Relaxed crystal structures

AgAlGe2As4 (I-4), relaxed in r2SCAN:
{"group": "I-4", "cell": {"a": 5.766, "c": 11.3}, "sites": [["Ag", "2a", 0, 0, 0], ["Al", "2c", 0, 0.5, 0.25], ["Ge", "2b", 0, 0, 0.5], ["Ge", "2d", 0, 0.5, 0.75], ["As", "8g", 0.2415, 0.245, 0.6255]]}

SrGe2As2 (R-3m), relaxed in r2SCAN:
{"group": "R-3m", "cell": {"a": 4.018, "c": 25.83}, "sites": [["Sr", "3a", 0, 0, 0], ["Ge", "6c", 0, 0, 0.2058], ["As", "6c", 0, 0, 0.414]]}

Ag2MgGeTe4 (Pmn21), relaxed in r2SCAN:
{"group": "Pmn2_1", "cell": {"a": 8.867, "b": 7.798, "c": 7.392}, "sites": [["Ag", "4b", 0.255, 0.3216, 0], ["Mg", "2a", 0, 0.8493, -0.0197], ["Ge", "2a", 0, 0.1699, 0.4868], ["Te", "2a", 0, 0.18, 0.8399], ["Te", "2a", 0, 0.8586, 0.3625], ["Te", "4b", 0.238, 0.3377, 0.3735]]}

AgMgAuGeTe4 (I-4), relaxed in r2SCAN:
{"group": "I-4", "cell": {"a": 6.372, "c": 12.458}, "sites": [["Au", "2a", 0, 0, 0], ["Ag", "2c", 0, 0.5, 0.25], ["Mg", "2b", 0, 0, 0.5], ["Ge", "2d", 0, 0.5, 0.75], ["Te", "8g", 0.2426, 0.2662, 0.6279]]}

AgCuMgGeTe4 (I-4), relaxed in r2SCAN:
{"group": "I-4", "cell": {"a": 6.32, "c": 12.061}, "sites": [["Cu", "2a", 0, 0, 0], ["Ag", "2c", 0, 0.5, 0.25], ["Mg", "2b", 0, 0, 0.5], ["Ge", "2d", 0, 0.5, 0.75], ["Te", "8g", 0.2529, 0.2769, 0.6222]]}

AgCuMgGeTe4 (I-4), relaxed in r2SCAN:
{"group": "I-4", "cell": {"a": 6.15, "c": 12.753}, "sites": [["Ag", "2a", 0, 0, 0], ["Cu", "2c", 0, 0.5, 0.25], ["Mg", "2b", 0, 0, 0.5], ["Ge", "2d", 0, 0.5, 0.75], ["Te", "8g", 0.2539, 0.2491, 0.6346]]}

Ag2GeTe3 (Cc), relaxed in r2SCAN:
{"group": "Cc", "cell": {"a": 7.616, "b": 13.546, "c": 7.63, "beta": 107.49}, "sites": [["Ag", "4a", 0.375, 0.2392, 0.625], ["Ag", "4a", 0.4019, 0.4095, 0.1478], ["Ge", "4a", 0.3662, 0.0814, 0.1157], ["Te", "4a", 0.0118, 0.0851, 0.0278], ["Te", "4a", -0.0038, 0.2623, 0.5057], ["Te", "4a", 0.5074, 0.0749, 0.4878]]}

Ag2BeGeTe4 (I-4), relaxed in r2SCAN:
{"group": "I-4", "cell": {"a": 6.283, "c": 11.631}, "sites": [["Ag", "2a", 0, 0, 0], ["Ag", "2c", 0, 0.5, 0.25], ["Be", "2b", 0, 0, 0.5], ["Ge", "2d", 0, 0.5, 0.75], ["Te", "8g", 0.2171, 0.2398, 0.6178]]}

Ag4MgCdGe2Te8 (P-4), relaxed in r2SCAN:
{"group": "P-4", "cell": {"a": 6.419, "c": 12.475}, "sites": [["Ag", "1a", 0, 0, 0], ["Ag", "1d", 0.5, 0.5, 0.5], ["Ag", "2g", 0, 0.5, 0.252], ["Mg", "1b", 0, 0, 0.5], ["Cd", "1c", 0.5, 0.5, 0], ["Ge", "2g", 0, 0.5, 0.7495], ["Te", "4h", 0.2375, 0.2654, 0.6284], ["Te", "4h", 0.7413, 0.7665, 0.1309]]}

Ag2CdGeTe4 (Pc), relaxed in r2SCAN:
{"group": "Pn", "cell": {"a": 8.979, "b": 7.761, "c": 7.412, "beta": 90.12}, "sites": [["Ag", "2a", 0, 0.8476, 0], ["Ag", "2a", 0.2546, 0.3271, 0.0164], ["Cd", "2a", 0.7431, 0.3192, 1.0091], ["Ge", "2a", -0.0012, 0.1752, 0.5045], ["Te", "2a", 0.0046, 0.1793, 0.8571], ["Te", "2a", 0.9925, 0.8615, 0.3788], ["Te", "2a", 0.2397, 0.3301, 0.3894], ["Te", "2a", 0.7581, 0.3328, 0.3932]]}

Ag2CdGeTe4 (I-4m2), relaxed in r2SCAN:
{"group": "I-4m2", "cell": {"a": 5.902, "c": 11.899}, "sites": [["Ag", "2a", 0, 0, 0], ["Ag", "2c", 0, 0.5, 0.25], ["Cd", "2b", 0, 0, 0.5], ["Ge", "2d", 0, 0.5, 0.75], ["Te", "4e", 0, 0, 0.2468], ["Te", "4f", 0, 0.5, 0.9964]]}
